Relaxed structures from a DFT study of As on In's site in free-standing monolayer InSe

They can include metastable forms and reference structures, such as a clean host or a free molecule. Learned potentials proposed many of the starting structures, and made any amorphous part.

A slab (AsIn71Se72, charge +1, net moment 1 μB), relaxed in rev-vdW-DF2:
144
Lattice="24.2958 0 0 -12.1479 21.0408 0 0 0 21" pbc="T T F"
Se 8.109 2.337 7.827
Se 12.148 2.336 7.834
Se 16.187 2.337 7.829
Se -0.001 2.365 7.822
Se 4.073 2.351 7.771
Se 20.222 2.351 7.774
Se 10.125 5.846 7.834
Se 14.171 5.846 7.835
Se -2.03 5.867 7.8
Se 2.03 5.867 7.799
Se 6.079 5.854 7.827
Se 18.217 5.853 7.829
Se 12.148 9.35 7.836
Se -4.052 9.357 7.833
Se 0 9.36 7.825
Se 4.051 9.358 7.832
Se 8.098 9.352 7.834
Se 16.198 9.352 7.835
Se 10.118 12.85 7.83
Se 14.178 12.85 7.831
Se -6.071 12.854 7.834
Se -2.024 12.86 7.831
Se 2.023 12.86 7.831
Se 6.071 12.855 7.835
Se -8.082 16.349 7.801
Se 8.082 16.35 7.803
Se 12.147 16.336 7.775
Se -4.043 16.361 7.827
Se 0 16.364 7.832
Se 4.042 16.362 7.827
Se -10.098 19.856 7.821
Se -6.052 19.865 7.801
Se -2.019 19.871 7.834
Se 2.02 19.871 7.835
Se 6.052 19.865 7.803
Se 10.099 19.857 7.821
In 0.001 -0.002 9.018
In 4.092 0.023 9.055
In 8.111 0.001 9.117
In 12.148 0.003 9.129
In 16.186 0.001 9.119
In 20.205 0.022 9.056
In 2.066 3.533 9.054
In 6.091 3.516 9.103
In 10.13 3.511 9.125
In 14.165 3.511 9.126
In 18.204 3.516 9.106
In 22.23 3.534 9.055
In -4.055 7.024 9.117
In 0 7.023 9.1
In 4.056 7.024 9.115
In 8.106 7.018 9.125
In 12.148 7.014 9.128
In 16.19 7.018 9.126
In -2.025 10.525 9.122
In 2.025 10.525 9.121
In 6.076 10.519 9.129
In 10.123 10.512 9.127
In 14.172 10.512 9.127
In 18.219 10.519 9.129
In -8.094 14.017 9.119
In -4.046 14.025 9.123
In 0 14.027 9.124
In 4.045 14.025 9.123
In 8.094 14.017 9.12
In 12.147 14.007 9.108
In -6.066 17.529 9.102
In -2.021 17.532 9.123
In 2.021 17.532 9.124
In 6.065 17.529 9.104
In 10.121 17.486 9.057
In 14.175 17.485 9.056
In 8.097 0.001 11.927
In 12.148 0.002 11.938
In 16.199 0.002 11.929
In 4.093 0.053 11.852
In 20.202 0.053 11.853
In 2.092 3.521 11.851
In 6.092 3.517 11.914
In 10.129 3.51 11.933
In 14.166 3.51 11.933
In 18.202 3.518 11.917
In 22.201 3.524 11.853
In -4.049 7.013 11.927
In 0 7.012 11.906
In 4.049 7.013 11.926
In 8.104 7.017 11.932
In 12.148 7.014 11.937
In 16.191 7.017 11.933
In -2.024 10.521 11.929
In 2.024 10.521 11.928
In 6.075 10.52 11.937
In 10.122 10.513 11.934
In 14.173 10.513 11.934
In 18.22 10.52 11.937
In -8.1 14.028 11.929
In -4.049 14.028 11.93
In 0 14.027 11.932
In 4.048 14.028 11.931
In 8.1 14.028 11.93
In 12.147 14.004 11.919
In -6.076 17.535 11.908
In -2.025 17.533 11.93
In 2.024 17.533 11.931
In 6.075 17.535 11.91
In 10.146 17.468 11.854
In 14.149 17.466 11.853
As 0 0.002 11.968
Se -0.001 2.26 13.081
Se -10.197 19.912 13.081
Se 10.196 19.913 13.082
Se 4.049 2.339 13.204
Se 8.094 2.338 13.215
Se 12.147 2.338 13.228
Se 16.2 2.338 13.217
Se 20.246 2.339 13.207
Se -2.009 5.811 13.202
Se 2.009 5.809 13.199
Se 6.071 5.842 13.214
Se 10.122 5.844 13.226
Se 14.174 5.844 13.226
Se 18.225 5.842 13.216
Se -4.045 9.345 13.221
Se 0 9.335 13.211
Se 4.044 9.344 13.22
Se 8.097 9.351 13.228
Se 12.148 9.353 13.227
Se 16.198 9.351 13.229
Se -6.078 12.866 13.222
Se -2.026 12.857 13.222
Se 2.026 12.857 13.222
Se 6.078 12.866 13.222
Se 10.124 12.86 13.219
Se 14.172 12.861 13.218
Se -8.122 16.398 13.202
Se -4.064 16.374 13.213
Se 0 16.366 13.223
Se 4.063 16.373 13.215
Se 8.122 16.398 13.203
Se 12.147 16.364 13.208
Se -6.115 19.877 13.2
Se -2.034 19.872 13.221
Se 2.034 19.872 13.222
Se 6.115 19.877 13.202

A slab (AsIn71Se72), relaxed in rev-vdW-DF2:
144
Lattice="24.2958 0 0 -12.1479 21.0408 0 0 0 21" pbc="T T F"
Se 4.05 2.337 7.799
Se 8.095 2.339 7.806
Se 12.145 2.339 7.798
Se 16.195 2.339 7.805
Se 20.239 2.342 7.789
Se -2.024 5.849 7.797
Se 2.021 5.846 7.801
Se 6.071 5.844 7.808
Se 10.121 5.846 7.799
Se 14.17 5.846 7.798
Se 18.22 5.846 7.806
Se 0 9.349 7.809
Se -4.05 9.353 7.8
Se 4.048 9.352 7.803
Se 8.097 9.352 7.801
Se 12.146 9.353 7.8
Se 16.195 9.353 7.799
Se -6.074 12.859 7.799
Se -2.025 12.858 7.802
Se 2.024 12.858 7.802
Se 6.073 12.859 7.803
Se 10.123 12.861 7.809
Se 14.17 12.861 7.807
Se -8.098 16.368 7.803
Se -4.052 16.367 7.808
Se 0 16.365 7.801
Se 4.051 16.367 7.808
Se 8.095 16.368 7.801
Se 12.149 16.364 7.8
Se -6.076 19.869 7.802
Se -2.025 19.871 7.799
Se 2.024 19.872 7.799
Se 6.071 19.868 7.797
Se -0.003 2.274 7.922
Se -10.183 19.906 7.933
Se 10.178 19.906 7.922
In 4.063 0.007 9.098
In 8.1 -0.002 9.092
In 12.147 0.001 9.088
In 16.195 -0.001 9.091
In 20.23 0.01 9.083
In 2.035 3.513 9.091
In 6.07 3.505 9.097
In 10.123 3.509 9.089
In 14.168 3.509 9.089
In 18.22 3.507 9.093
In 22.253 3.516 9.083
In -4.05 7.017 9.092
In -0.002 7.011 9.098
In 4.046 7.016 9.095
In 8.098 7.015 9.091
In 12.146 7.015 9.089
In 16.193 7.016 9.09
In -6.076 10.521 9.089
In -2.027 10.521 9.093
In 2.025 10.522 9.094
In 6.073 10.521 9.092
In 10.122 10.52 9.092
In 14.171 10.52 9.09
In -8.096 14.028 9.093
In -4.05 14.026 9.092
In 0 14.027 9.091
In 4.048 14.026 9.094
In 8.096 14.029 9.095
In 12.147 14.031 9.099
In -6.076 17.535 9.1
In -2.024 17.535 9.091
In 2.023 17.535 9.092
In 6.075 17.536 9.098
In 10.122 17.522 9.091
In 14.173 17.519 9.098
In 24.29 0.003 9.409
In 4.104 0.016 11.893
In 12.148 0.001 11.894
In 20.186 0.031 11.878
In 2.068 3.536 11.886
In 6.074 3.507 11.906
In 10.123 3.51 11.896
In 14.166 3.511 11.895
In 18.213 3.512 11.902
In 22.214 3.545 11.879
In -4.054 7.027 11.9
In -0.002 7.012 11.906
In 4.05 7.024 11.903
In 8.1 7.015 11.897
In 12.145 7.015 11.895
In 16.191 7.017 11.896
In -6.075 10.52 11.895
In -2.026 10.522 11.899
In 2.025 10.523 11.9
In 6.073 10.521 11.899
In 10.122 10.519 11.898
In 14.17 10.519 11.897
In -8.088 14.016 11.901
In -4.047 14.024 11.898
In 0 14.027 11.898
In 4.047 14.026 11.9
In 8.09 14.022 11.904
In 12.148 14.026 11.907
In -6.072 17.533 11.908
In -2.021 17.534 11.898
In 2.022 17.534 11.898
In 6.074 17.537 11.906
In 10.118 17.482 11.886
In 14.186 17.479 11.893
In -4.034 21.037 11.9
In 4.035 21.039 11.9
As -12.143 21.038 12.286
Se 4.053 2.339 13.211
Se 8.103 2.338 13.186
Se 12.145 2.339 13.185
Se 16.188 2.34 13.185
Se 20.234 2.345 13.209
Se -0.012 2.452 13.177
Se 6.075 5.848 13.188
Se 10.123 5.846 13.187
Se 14.169 5.847 13.186
Se -2.036 5.863 13.2
Se 2.03 5.86 13.201
Se 18.216 5.851 13.185
Se -4.053 9.36 13.191
Se -0.001 9.354 13.188
Se 4.05 9.359 13.193
Se 8.098 9.352 13.188
Se 12.147 9.351 13.187
Se 16.195 9.353 13.186
Se -6.067 12.85 13.191
Se -2.023 12.859 13.189
Se 2.022 12.859 13.19
Se 6.068 12.854 13.192
Se 10.121 12.855 13.189
Se 14.175 12.855 13.187
Se -8.081 16.343 13.203
Se -4.044 16.362 13.187
Se 0 16.363 13.188
Se 4.046 16.365 13.188
Se 8.088 16.353 13.201
Se 12.148 16.362 13.211
Se -9.999 19.801 13.203
Se 10.019 19.826 13.177
Se -6.045 19.869 13.202
Se -2.014 19.87 13.19
Se 2.016 19.871 13.19
Se 6.053 19.873 13.199

A slab (AsIn71Se72, charge -1, net moment 1 μB), relaxed in rev-vdW-DF2:
144
Lattice="24.2958 0 0 -12.1479 21.0408 0 0 0 21" pbc="T T F"
Se -10.065 19.838 7.507
Se 8.085 9.334 7.649
Se 12.143 9.335 7.634
Se 16.205 9.333 7.641
Se -6.055 12.833 7.622
Se 6.065 12.845 7.643
Se 10.109 12.839 7.618
Se 14.175 12.838 7.609
Se -8.056 16.322 7.566
Se 12.113 16.341 7.57
Se -4.028 16.356 7.626
Se 0.012 16.363 7.649
Se 8.088 16.356 7.631
Se -6.05 19.875 7.612
Se -2.012 19.876 7.65
Se 8.078 2.343 7.669
Se 12.148 2.338 7.661
Se 16.216 2.338 7.677
Se 20.292 2.348 7.746
Se 3.99 2.372 7.716
Se 6.056 5.832 7.677
Se 10.114 5.837 7.656
Se 14.175 5.835 7.656
Se 18.233 5.83 7.675
Se -4.032 9.33 7.66
Se 0.002 9.321 7.694
Se 4.036 9.332 7.67
Se -2.012 12.841 7.654
Se 2.026 12.846 7.661
Se 4.055 16.367 7.654
Se 2.042 19.877 7.662
Se 6.102 19.883 7.675
Se 10.132 19.865 7.651
Se -0.01 2.263 7.798
Se -2.005 5.787 7.77
Se 2.002 5.793 7.762
In 14.181 17.514 8.776
In 10.114 3.5 8.947
In 8.084 7.001 8.949
In 12.145 7.003 8.936
In 16.206 7 8.945
In -6.063 10.504 8.928
In 6.063 10.512 8.94
In 10.116 10.511 8.92
In 14.173 10.509 8.913
In -8.089 14.009 8.891
In -4.044 14.019 8.919
In 0.005 14.025 8.942
In 4.053 14.027 8.939
In 8.095 14.026 8.921
In 12.143 14.023 8.883
In -6.071 17.531 8.887
In -2.017 17.533 8.929
In 2.035 17.536 8.944
In 6.088 17.538 8.945
In 10.118 17.534 8.926
In -8.118 21.018 8.879
In -4.05 21.035 8.938
In 0.012 21.038 8.947
In 6.044 3.497 8.976
In 14.181 3.498 8.95
In 18.243 3.498 8.987
In -4.043 6.998 8.979
In 0.001 7 9.04
In 4.034 6.998 8.986
In -2.02 10.507 8.961
In 2.022 10.51 8.965
In 4.075 21.037 8.962
In 8.143 21.026 9.001
In -1.984 3.457 9.122
In 1.962 3.458 9.12
In 12.24 20.868 9.05
In 14.147 17.464 11.573
In 4.054 0.014 11.677
As 0.377 0.301 11.73
In 12.143 7.009 11.741
In -6.082 10.537 11.734
In 6.074 10.536 11.745
In 10.118 10.519 11.725
In 14.167 10.52 11.718
In -8.103 14.031 11.698
In -4.054 14.034 11.725
In 0.002 14.038 11.747
In 4.058 14.04 11.745
In 12.136 14.029 11.689
In 8.105 14.054 11.727
In -6.083 17.54 11.695
In -2.025 17.539 11.735
In 2.034 17.541 11.75
In 10.143 17.625 11.732
In -4.056 21.037 11.745
In 12.155 -0.001 11.752
In 16.226 -0.002 11.769
In 6.035 3.501 11.782
In 10.111 3.501 11.753
In 14.175 3.502 11.756
In 18.237 3.507 11.791
In 0.004 7.024 11.847
In 4.039 7.032 11.789
In 8.086 7.005 11.755
In 16.196 7.011 11.751
In -4.066 7.052 11.781
In -2.028 10.531 11.768
In 2.026 10.532 11.773
In 6.098 17.548 11.753
In 8.185 21.03 11.809
In -1.972 3.521 11.944
In 1.899 3.454 11.935
Se -10.16 19.815 12.841
Se 8.091 2.331 13.041
Se 12.141 2.338 13.039
Se 10.122 5.843 13.037
Se 14.164 5.847 13.037
Se 8.101 9.355 13.027
Se 12.145 9.355 13.016
Se 16.187 9.363 13.02
Se -6.088 12.88 13.011
Se -2.033 12.884 13.033
Se 2.03 12.883 13.041
Se 6.088 12.875 13.026
Se 10.129 12.859 13.002
Se 14.165 12.865 12.985
Se -8.123 16.379 12.958
Se -4.064 16.374 13.004
Se -0.002 16.377 13.031
Se 4.06 16.374 13.034
Se 8.128 16.377 13.016
Se 12.165 16.36 12.963
Se -6.082 19.856 13.008
Se -2.025 19.871 13.031
Se 2.03 19.875 13.042
Se 10.223 19.905 13.012
Se 4.044 2.288 13.072
Se 16.187 2.34 13.057
Se 20.22 2.333 13.106
Se 6.076 5.846 13.063
Se -2.076 5.939 13.111
Se 2.057 5.904 13.113
Se 18.205 5.862 13.063
Se -4.075 9.402 13.056
Se -0.002 9.401 13.082
Se 4.065 9.388 13.059
Se 6.095 19.872 13.051
Se -0.055 2.688 13.493

A slab (AsIn71Se72, charge -2), relaxed in rev-vdW-DF2:
144
Lattice="24.2958 0 0 -12.1479 21.0408 0 0 0 21" pbc="T T F"
Se -10.011 19.823 7.34
Se 8.099 2.345 7.548
Se 6.061 5.847 7.54
Se 10.128 5.843 7.546
Se 8.092 9.35 7.548
Se 12.148 9.345 7.548
Se 4.045 9.364 7.549
Se -6.064 12.842 7.542
Se 10.112 12.857 7.55
Se 14.166 12.854 7.54
Se -8.069 16.333 7.486
Se -4.02 16.356 7.528
Se -6.024 19.875 7.485
Se 12.174 2.339 7.57
Se 16.248 2.337 7.628
Se -0.011 2.359 7.624
Se 3.997 2.372 7.557
Se 14.188 5.834 7.576
Se 18.241 5.811 7.615
Se 2.01 5.873 7.592
Se -4.035 9.331 7.577
Se -0.005 9.334 7.591
Se 16.207 9.334 7.566
Se -2.011 12.847 7.564
Se 2.036 12.864 7.576
Se 6.077 12.875 7.562
Se 0.03 16.372 7.569
Se 4.085 16.389 7.607
Se 12.075 16.373 7.561
Se -1.987 19.878 7.551
Se 2.079 19.881 7.597
Se -2.009 5.762 7.743
Se 8.129 16.403 7.657
Se 6.174 19.904 7.719
Se 10.182 19.89 7.688
Se 20.327 2.315 7.798
In -10.12 17.55 8.7
In 8.109 -0.002 8.821
In 6.034 3.501 8.824
In 10.124 3.503 8.836
In 8.08 7.001 8.829
In 12.15 7.006 8.841
In -6.059 10.51 8.847
In 6.062 10.527 8.838
In 10.116 10.52 8.833
In 14.175 10.518 8.833
In -8.095 14.026 8.816
In -4.042 14.023 8.828
In 12.139 14.038 8.833
In -6.066 17.546 8.778
In -2.011 17.537 8.834
In -8.1 21.038 8.752
In 12.181 -0.001 8.857
In 16.247 0.003 8.93
In 14.201 3.497 8.876
In -4.04 7.001 8.914
In 4.039 7.022 8.874
In 16.218 6.997 8.871
In -2.015 10.507 8.873
In 2.024 10.511 8.861
In 0.009 14.028 8.854
In 4.06 14.037 8.868
In 8.102 14.037 8.87
In 2.05 17.541 8.88
In -11.917 21.002 8.86
In 18.265 3.494 8.967
In 1.986 3.552 8.993
In 0.018 7.01 8.96
In 6.1 17.547 8.956
In 10.141 17.588 9.014
In -1.921 3.439 9.141
In 8.217 21.02 9.114
As 0.395 0.482 11.458
In 14.096 17.548 11.498
In 8.086 -0.001 11.63
In 6.005 3.498 11.63
In 10.106 3.502 11.642
In 8.07 6.994 11.634
In 12.139 7.009 11.646
In 6.049 10.508 11.643
In 10.11 10.518 11.638
In 14.166 10.528 11.638
In -4.054 14.029 11.633
In 12.124 14.042 11.638
In 16.169 14.069 11.623
In -6.079 17.542 11.586
In -2.033 17.539 11.64
In -8.073 21.02 11.555
In 12.15 -0.002 11.662
In 14.18 3.501 11.682
In 3.973 6.976 11.68
In 16.202 7.009 11.678
In -4.07 7.062 11.711
In -2.018 10.51 11.681
In 2.019 10.508 11.671
In -6.087 10.555 11.653
In -0.004 14.03 11.659
In 4.048 14.027 11.676
In 8.078 14.022 11.671
In 2.026 17.537 11.687
In 4.065 21.036 11.733
In 1.769 3.003 11.762
In 18.251 3.497 11.769
In 0.051 6.961 11.77
In 6.084 17.54 11.763
In 10.104 17.673 11.837
In 8.257 20.968 11.937
In -1.909 3.477 11.99
Se -10.262 19.965 12.651
Se 4.074 2.244 12.944
Se 8.075 2.339 12.906
Se 12.129 2.341 12.944
Se 2.058 5.744 12.927
Se 6.066 5.831 12.926
Se 10.112 5.843 12.926
Se 8.09 9.338 12.918
Se 4.051 9.352 12.947
Se 12.142 9.352 12.925
Se 16.185 9.37 12.936
Se 10.123 12.841 12.937
Se -6.104 12.906 12.922
Se -2.038 12.874 12.94
Se 2.013 12.861 12.948
Se 14.166 12.867 12.914
Se -8.149 16.437 12.852
Se -4.07 16.369 12.906
Se -0.023 16.369 12.946
Se 12.191 16.356 12.926
Se -6.061 19.839 12.91
Se -2.037 19.874 12.929
Se 16.169 2.346 13.013
Se 14.155 5.854 12.953
Se 18.199 5.876 13.008
Se -2.084 5.968 13.026
Se -4.085 9.425 12.977
Se 0.003 9.375 12.981
Se 6.06 12.83 12.953
Se 4.02 16.346 12.991
Se 8.081 16.296 13.003
Se 1.995 19.87 12.98
Se 6.029 19.864 13.048
Se 20.218 2.343 13.107
Se 10.011 19.736 13.358
Se -0.05 2.87 13.66
